Relaxed structures from a DFT study of O on C's site at the Si core of the 30° Shockley partial in SiC (F-43m)

They can include metastable forms and reference structures, such as a clean host or a free molecule. Learned potentials proposed many of the starting structures, and made any amorphous part.

The defect in the dipole's cell (C287OSi288, charge +2), relaxed in r2SCAN:
576
Lattice="16.4965 -15.1155 0.7512 15.6266 15.1155 -0.6638 0 0 12.3218" pbc="T T T"
C 9.607 7.231 -0.274
Si 20.331 5.354 -0.165
C 20.321 7.226 -0.169
Si 11.403 7.852 -0.19
Si 22.088 7.862 -0.226
C 11.423 9.752 -0.171
C 16.856 2.197 -0.052
Si 13.271 2.825 -0.091
Si 18.613 2.833 -0.076
C 13.222 4.711 -0.142
C 18.572 4.714 -0.121
Si 15.001 5.338 -0.121
C 14.986 7.225 -0.132
Si 16.764 7.852 -0.127
C 16.771 9.737 -0.103
Si 13.22 10.369 -0.109
Si 18.547 10.363 -0.122
C 18.569 12.247 -0.071
Si 11.667 0.301 0.041
Si 16.933 0.311 0.031
C 13.268 12.264 -0.04
Si 15.07 12.897 -0.02
C 9.974 -0.363 0.115
Si 9.988 -2.251 0.228
Si 20.631 -2.192 0.176
C 22.52 -5.33 0.317
C 24.319 -2.755 0.328
Si 8.253 -4.814 0.366
Si 24.314 -4.689 0.385
C 8.273 -2.996 0.36
C 6.464 -5.395 0.455
Si 4.706 -2.233 0.548
Si 26.141 -2.183 0.64
C 4.735 -0.338 0.658
Si 3.049 0.319 0.743
C 31.681 -0.32 0.842
C 26.286 -0.253 0.943
Si 29.934 0.316 0.892
C 3.235 2.211 0.913
Si 5.059 2.821 0.974
O 24.806 2.315 1.144
Si 26.619 2.916 1.1
C 5.098 4.714 1.057
C 26.525 4.746 1.163
Si 6.904 5.318 1.189
Si 8.708 7.87 1.239
C 7.368 -0.503 1.259
C 8.785 2.145 1.317
C 10.524 4.702 1.328
Si 22.979 5.391 1.285
C 22.986 7.247 1.297
Si 10.565 2.809 1.384
Si 21.259 2.86 1.403
C 15.903 4.711 1.428
C 21.234 4.73 1.37
Si 12.312 5.334 1.381
Si 17.671 5.342 1.418
C 12.303 7.227 1.364
C 17.657 7.224 1.409
Si 14.091 7.851 1.405
Si 19.427 7.854 1.381
C 14.105 9.743 1.431
C 19.43 9.731 1.4
Si 15.892 10.369 1.447
C 23.097 -0.279 1.486
C 14.181 2.195 1.473
C 19.522 2.205 1.469
Si 15.948 2.826 1.475
C 15.933 12.26 1.508
Si 17.721 12.895 1.496
C 12.525 -0.325 1.619
C 17.846 -0.317 1.584
Si 9 0.269 1.57
Si 14.278 0.31 1.583
Si 19.595 0.318 1.55
Si 24.738 0.486 1.619
C 14.396 -12.901 1.689
Si 16.191 -12.27 1.67
C 16.23 -10.381 1.729
Si 18.022 -9.753 1.741
Si 16.22 -4.719 1.738
C 16.173 -2.834 1.688
Si 12.609 -2.209 1.706
Si 17.941 -2.204 1.684
Si 12.703 -9.734 1.774
C 12.685 -7.862 1.795
C 18.032 -7.862 1.764
Si 14.468 -7.231 1.764
Si 19.822 -7.238 1.8
C 14.445 -5.349 1.752
C 19.814 -5.342 1.78
Si 10.888 -4.733 1.815
Si 21.601 -4.713 1.829
C 10.855 -2.854 1.78
C 21.563 -2.811 1.764
Si 7.359 -2.303 1.84
Si 23.342 -2.169 1.785
C 23.415 -7.884 1.918
Si 9.136 -7.245 1.895
C 9.125 -5.383 1.908
C 25.22 -5.327 1.961
Si 5.574 -4.762 2.009
C 5.59 -2.893 2.037
Si 27.025 -4.726 2.107
Si 5.798 0.274 2.114
C 27.061 -2.819 2.178
Si 28.886 -2.218 2.258
C 2.188 -0.326 2.276
Si 0.444 0.315 2.325
C 29.024 -0.317 2.41
Si 27.301 0.319 2.502
C 5.988 2.154 2.504
C 27.329 2.226 2.629
Si 25.675 5.39 2.74
Si 7.816 2.744 2.78
C 7.813 4.665 2.765
C 23.886 4.784 2.803
Si 9.606 5.319 2.84
C 9.607 7.23 2.806
C 22.154 2.22 2.944
C 13.219 4.708 2.939
Si 20.331 5.357 2.918
C 14.987 7.224 2.948
C 20.323 7.23 2.91
Si 11.402 7.855 2.889
Si 22.09 7.871 2.851
C 11.418 9.757 2.909
C 11.483 2.184 2.967
C 16.857 2.198 3.026
Si 13.264 2.82 2.991
Si 18.612 2.835 3.002
Si 23.778 3.006 3.037
C 18.573 4.716 2.959
Si 14.999 5.337 2.96
Si 16.766 7.853 2.954
C 16.777 9.741 2.976
Si 13.216 10.371 2.972
Si 18.557 10.369 2.958
C 13.258 12.267 3.042
C 18.6 12.258 3.007
C 15.192 -0.32 3.128
C 20.485 -0.309 3.12
Si 11.584 0.303 3.133
Si 16.942 0.312 3.11
Si 22.209 0.321 3.051
Si 15.059 12.897 3.062
C 17.056 -12.904 3.199
Si 13.534 -12.258 3.244
Si 18.858 -12.274 3.211
C 13.511 -2.841 3.245
C 18.856 -2.831 3.249
Si 15.271 -2.206 3.216
C 9.79 -0.344 3.215
C 13.561 -10.376 3.301
C 18.904 -10.383 3.282
Si 20.703 -9.763 3.338
Si 15.352 -9.746 3.279
C 15.353 -7.861 3.3
Si 11.805 -7.232 3.35
Si 17.138 -7.233 3.301
C 11.785 -5.36 3.34
C 17.121 -5.346 3.287
Si 13.553 -4.722 3.293
Si 18.902 -4.72 3.304
Si 9.944 -2.218 3.313
Si 20.626 -2.199 3.267
C 10.031 -7.874 3.407
C 20.721 -7.864 3.354
Si 22.517 -7.241 3.43
C 22.522 -5.327 3.397
C 24.331 -2.744 3.406
C 6.456 -5.377 3.534
Si 8.218 -4.733 3.452
Si 24.318 -4.684 3.465
C 8.18 -2.82 3.452
Si 4.768 -2.242 3.623
Si 26.177 -2.19 3.727
C 4.946 -0.35 3.714
Si 3.147 0.303 3.806
C 31.651 -0.321 3.927
C 26.408 -0.305 4.037
Si 29.907 0.315 3.986
Si 24.774 0.542 3.971
C 3.259 2.198 3.986
Si 5.074 2.81 4.047
C 5.103 4.709 4.13
Si 26.545 2.922 4.234
C 26.551 4.776 4.254
Si 6.906 5.317 4.265
Si 8.707 7.87 4.319
C 8.751 2.127 4.416
C 24.785 2.352 4.375
C 10.517 4.693 4.41
Si 22.976 5.405 4.402
C 12.301 7.224 4.443
C 22.986 7.255 4.372
C 19.508 2.204 4.549
Si 10.551 2.796 4.471
Si 21.241 2.857 4.519
C 15.904 4.711 4.508
C 21.231 4.731 4.451
Si 12.309 5.33 4.462
Si 17.672 5.341 4.5
C 17.657 7.222 4.489
Si 14.09 7.85 4.485
Si 19.427 7.853 4.463
C 14.105 9.742 4.509
C 19.428 9.728 4.484
Si 15.892 10.369 4.525
C 23.201 -0.261 4.588
Si 14.282 0.309 4.645
Si 19.582 0.316 4.645
C 14.183 2.195 4.551
Si 15.95 2.826 4.554
C 15.934 12.26 4.582
Si 17.723 12.896 4.567
Si 16.179 -12.268 4.748
C 12.532 -0.328 4.667
C 17.836 -0.318 4.668
C 14.378 -12.902 4.766
C 16.225 -10.38 4.809
Si 18.018 -9.75 4.822
C 18.031 -7.86 4.844
Si 14.469 -7.226 4.847
C 14.446 -5.346 4.835
Si 16.221 -4.718 4.82
C 10.856 -2.858 4.835
C 16.172 -2.834 4.771
C 21.576 -2.804 4.843
Si 12.609 -2.211 4.773
Si 17.938 -2.204 4.767
Si 8.928 0.262 4.822
Si 12.702 -9.725 4.864
C 12.692 -7.852 4.879
Si 19.822 -7.235 4.881
C 19.816 -5.34 4.861
Si 10.89 -4.735 4.883
Si 21.604 -4.707 4.91
Si 23.364 -2.146 4.874
C 23.416 -7.885 4.996
Si 9.14 -7.245 4.959
C 9.126 -5.385 4.953
C 25.218 -5.328 5.042
Si 5.572 -4.767 5.101
C 5.577 -2.903 5.15
Si 7.336 -2.296 5.102
Si 27.023 -4.729 5.194
C 27.059 -2.829 5.275
Si 28.879 -2.213 5.348
C 2.2 -0.323 5.32
Si 0.451 0.315 5.381
Si 5.72 0.291 5.367
C 29.001 -0.314 5.514
Si 27.254 0.336 5.605
C 5.955 2.178 5.603
C 7.34 -0.491 5.682
C 27.375 2.232 5.728
C 7.807 4.673 5.847
Si 25.66 5.4 5.82
Si 7.797 2.759 5.871
Si 23.881 2.923 5.944
C 23.88 4.784 5.9
Si 9.604 5.321 5.921
C 9.607 7.231 5.886
Si 22.088 7.864 5.939
C 11.5 2.186 6.045
C 22.158 2.229 6.028
C 13.223 4.711 6.019
C 18.571 4.714 6.041
Si 15.001 5.338 6.041
Si 20.331 5.354 6.006
C 14.986 7.225 6.029
C 20.322 7.226 5.992
Si 11.403 7.853 5.97
Si 16.764 7.852 6.034
C 11.422 9.751 5.989
Si 18.547 10.363 6.039
Si 22.251 0.343 6.108
C 16.853 2.197 6.109
Si 13.271 2.826 6.07
Si 18.609 2.833 6.09
C 16.771 9.737 6.057
Si 13.22 10.369 6.051
C 18.569 12.247 6.09
C 13.267 12.263 6.12
Si 15.069 12.897 6.141
C 15.174 -0.319 6.211
C 20.504 -0.302 6.182
Si 11.667 0.301 6.202
Si 16.932 0.311 6.193
C 17.056 -12.904 6.27
Si 13.532 -12.262 6.336
Si 18.86 -12.276 6.284
C 13.501 -2.835 6.326
C 18.858 -2.829 6.327
Si 15.264 -2.204 6.297
Si 20.63 -2.191 6.341
C 9.974 -0.363 6.276
C 13.567 -10.375 6.384
C 18.905 -10.384 6.356
Si 20.704 -9.768 6.414
Si 15.351 -9.746 6.362
C 15.356 -7.86 6.381
C 20.721 -7.868 6.433
Si 11.802 -7.224 6.431
Si 17.139 -7.233 6.382
C 11.777 -5.35 6.422
C 17.123 -5.346 6.367
Si 13.549 -4.717 6.374
Si 18.903 -4.719 6.384
Si 9.989 -2.25 6.389
C 10.024 -7.85 6.491
Si 22.516 -7.244 6.51
C 22.52 -5.332 6.478
Si 8.254 -4.813 6.527
Si 24.314 -4.686 6.546
C 8.274 -2.996 6.52
C 24.321 -2.757 6.49
C 6.465 -5.394 6.613
Si 4.706 -2.234 6.709
Si 26.149 -2.177 6.809
C 4.735 -0.338 6.819
Si 3.048 0.318 6.904
C 31.681 -0.321 7.002
C 26.301 -0.282 7.11
Si 29.932 0.316 7.054
C 3.234 2.21 7.072
Si 5.058 2.82 7.134
C 5.097 4.714 7.218
Si 26.53 2.9 7.298
C 26.547 4.767 7.33
Si 6.904 5.318 7.349
C 7.368 -0.503 7.419
C 24.758 2.346 7.435
Si 8.707 7.87 7.4
C 8.785 2.145 7.477
Si 10.565 2.81 7.545
C 10.524 4.702 7.489
C 21.236 4.729 7.533
Si 12.312 5.334 7.542
Si 22.989 5.397 7.461
C 12.303 7.227 7.524
C 22.985 7.257 7.461
Si 19.429 7.854 7.544
C 23.088 -0.308 7.649
C 14.182 2.196 7.635
C 19.516 2.205 7.632
Si 15.95 2.826 7.638
Si 21.262 2.85 7.576
C 15.904 4.711 7.59
Si 17.673 5.342 7.582
C 17.658 7.223 7.57
Si 14.091 7.851 7.566
C 14.105 9.743 7.591
C 19.431 9.73 7.561
Si 15.892 10.369 7.608
C 17.845 -0.318 7.745
Si 9.001 0.269 7.731
Si 14.278 0.31 7.744
Si 19.596 0.318 7.713
C 15.933 12.26 7.669
Si 17.721 12.894 7.657
C 14.4 -12.902 7.849
Si 16.188 -12.271 7.83
C 16.173 -2.833 7.849
Si 17.94 -2.204 7.845
C 12.525 -0.324 7.78
Si 24.728 0.522 7.753
C 16.231 -10.381 7.89
Si 18.02 -9.754 7.902
Si 12.696 -9.73 7.939
C 18.032 -7.864 7.925
Si 14.469 -7.227 7.925
C 14.447 -5.346 7.913
C 19.811 -5.346 7.941
Si 16.221 -4.718 7.899
C 10.855 -2.852 7.941
C 21.557 -2.822 7.924
Si 12.609 -2.208 7.867
Si 23.332 -2.164 7.943
C 12.692 -7.855 7.957
Si 19.821 -7.239 7.96
Si 10.889 -4.73 7.977
Si 21.597 -4.715 7.989
Si 7.359 -2.303 8.001
C 23.415 -7.885 8.079
Si 9.136 -7.24 8.059
C 9.125 -5.378 8.07
C 25.219 -5.329 8.122
Si 5.576 -4.763 8.171
C 5.59 -2.894 8.198
Si 27.025 -4.73 8.269
C 27.065 -2.832 8.343
Si 5.798 0.274 8.274
Si 28.886 -2.219 8.419
C 2.188 -0.326 8.437
Si 0.444 0.315 8.486
C 29.03 -0.322 8.572
Si 27.303 0.321 8.658
C 5.987 2.153 8.665
C 27.381 2.225 8.803
Si 7.816 2.744 8.941
C 7.812 4.664 8.926
Si 25.664 5.393 8.889
Si 23.887 2.948 8.991
C 23.881 4.796 8.984
Si 9.606 5.319 9.001
C 9.607 7.229 8.967
Si 22.093 7.87 9.018
C 11.483 2.184 9.128
C 22.169 2.223 9.112
C 13.219 4.708 9.1
C 18.576 4.715 9.122
Si 14.999 5.337 9.121
Si 20.337 5.354 9.08
C 14.987 7.224 9.109
C 20.325 7.23 9.073
Si 11.402 7.853 9.051
Si 16.766 7.853 9.115
C 16.777 9.741 9.137
C 11.419 9.754 9.071
Si 13.217 10.37 9.133
Si 18.557 10.368 9.119
Si 22.218 0.327 9.199
C 16.861 2.198 9.191
Si 13.264 2.82 9.153
Si 18.618 2.834 9.167
C 13.259 12.265 9.204
C 18.6 12.258 9.168
Si 15.06 12.896 9.223
C 15.193 -0.32 9.289
C 20.486 -0.31 9.28
Si 11.584 0.303 9.294
Si 16.943 0.312 9.271
C 17.057 -12.904 9.359
Si 13.537 -12.262 9.407
Si 18.858 -12.275 9.372
C 18.905 -10.384 9.443
Si 15.352 -9.746 9.439
C 17.121 -5.346 9.448
C 13.512 -2.839 9.406
C 18.854 -2.832 9.41
Si 15.272 -2.205 9.377
Si 20.625 -2.199 9.423
C 9.79 -0.343 9.377
C 13.569 -10.375 9.462
Si 20.703 -9.764 9.498
C 15.355 -7.86 9.461
C 20.721 -7.865 9.515
Si 11.806 -7.229 9.508
Si 17.138 -7.233 9.461
C 11.787 -5.356 9.501
Si 13.554 -4.72 9.454
Si 18.901 -4.721 9.464
Si 9.944 -2.218 9.474
C 10.033 -7.865 9.57
Si 22.516 -7.242 9.591
C 22.522 -5.329 9.557
Si 8.218 -4.732 9.614
Si 24.317 -4.683 9.624
C 8.18 -2.819 9.613
C 24.331 -2.748 9.566
C 6.457 -5.376 9.698
Si 4.768 -2.243 9.785
Si 26.179 -2.193 9.883
C 4.947 -0.35 9.875
Si 3.148 0.303 9.967
C 31.654 -0.323 10.089
Si 29.912 0.315 10.142
Si 24.773 0.509 10.113
C 3.259 2.198 10.147
C 26.421 -0.317 10.201
Si 5.074 2.809 10.208
C 5.103 4.709 10.291
Si 26.55 2.91 10.364
C 26.554 4.77 10.408
Si 6.906 5.317 10.426
C 24.795 2.329 10.519
Si 22.99 5.392 10.533
C 22.987 7.25 10.544
Si 8.707 7.87 10.48
C 8.75 2.127 10.577
Si 10.551 2.796 10.632
Si 21.27 2.852 10.647
C 10.517 4.693 10.571
C 21.239 4.728 10.615
Si 12.309 5.329 10.623
C 12.301 7.224 10.604
Si 14.09 7.85 10.646
Si 19.427 7.852 10.623
C 19.428 9.728 10.645
C 14.184 2.195 10.712
C 19.525 2.204 10.719
Si 15.951 2.826 10.715
C 15.904 4.711 10.669
Si 17.673 5.342 10.66
C 17.657 7.223 10.651
C 14.105 9.741 10.67
Si 15.893 10.369 10.686
C 15.935 12.26 10.743
Si 17.724 12.896 10.728
C 12.532 -0.328 10.828
C 17.839 -0.317 10.831
C 23.196 -0.275 10.755
Si 14.282 0.31 10.806
Si 19.587 0.317 10.801
C 14.394 -12.903 10.93
Si 16.186 -12.269 10.91
C 16.172 -2.833 10.932
Si 12.61 -2.211 10.934
Si 17.939 -2.204 10.927
C 16.228 -10.38 10.971
Si 18.019 -9.75 10.983
Si 12.702 -9.727 11.015
C 12.693 -7.853 11.039
C 18.032 -7.86 11.005
Si 14.47 -7.226 11.006
Si 19.822 -7.236 11.041
C 14.447 -5.346 10.996
C 19.815 -5.341 11.022
Si 10.89 -4.735 11.043
Si 16.221 -4.718 10.98
C 10.856 -2.858 10.996
C 21.573 -2.809 11.003
Si 23.359 -2.15 11.026
Si 8.928 0.262 10.983
Si 9.138 -7.245 11.117
C 9.126 -5.385 11.116
Si 21.603 -4.709 11.069
C 23.416 -7.885 11.157
C 25.218 -5.328 11.203
Si 5.572 -4.767 11.263
C 5.577 -2.902 11.311
Si 7.336 -2.296 11.263
Si 27.023 -4.731 11.355
C 27.059 -2.829 11.438
Si 28.881 -2.215 11.508
C 2.201 -0.323 11.482
Si 0.452 0.315 11.542
Si 5.721 0.291 11.528
C 29.005 -0.315 11.678
Si 27.261 0.326 11.745
C 7.34 -0.49 11.843
C 5.955 2.178 11.764
C 27.376 2.226 11.88
Si 7.797 2.759 12.032
Si 23.879 2.924 11.989
C 7.807 4.673 12.008
Si 25.666 5.398 11.957
C 23.897 4.757 12.072
Si 9.604 5.321 12.083
C 11.499 2.186 12.206
C 22.199 2.223 12.209
C 20.507 -0.302 12.345
Si 22.253 0.332 12.252
C 17.06 -12.904 12.434
Si 18.862 -12.275 12.447
C 15.175 -0.319 12.372
Si 13.549 -12.26 12.488
C 13.567 -10.376 12.542
C 18.906 -10.384 12.518
Si 15.355 -9.745 12.52
C 15.356 -7.86 12.542
Si 17.139 -7.232 12.542
C 17.123 -5.345 12.528
Si 13.548 -4.718 12.534
Si 18.904 -4.718 12.544
C 13.501 -2.836 12.487
C 18.859 -2.828 12.489
Si 15.264 -2.204 12.458
Si 20.705 -9.768 12.575
C 20.722 -7.867 12.594
Si 11.801 -7.227 12.587
C 11.777 -5.352 12.583
C 10.024 -7.857 12.651
Si 22.516 -7.244 12.671
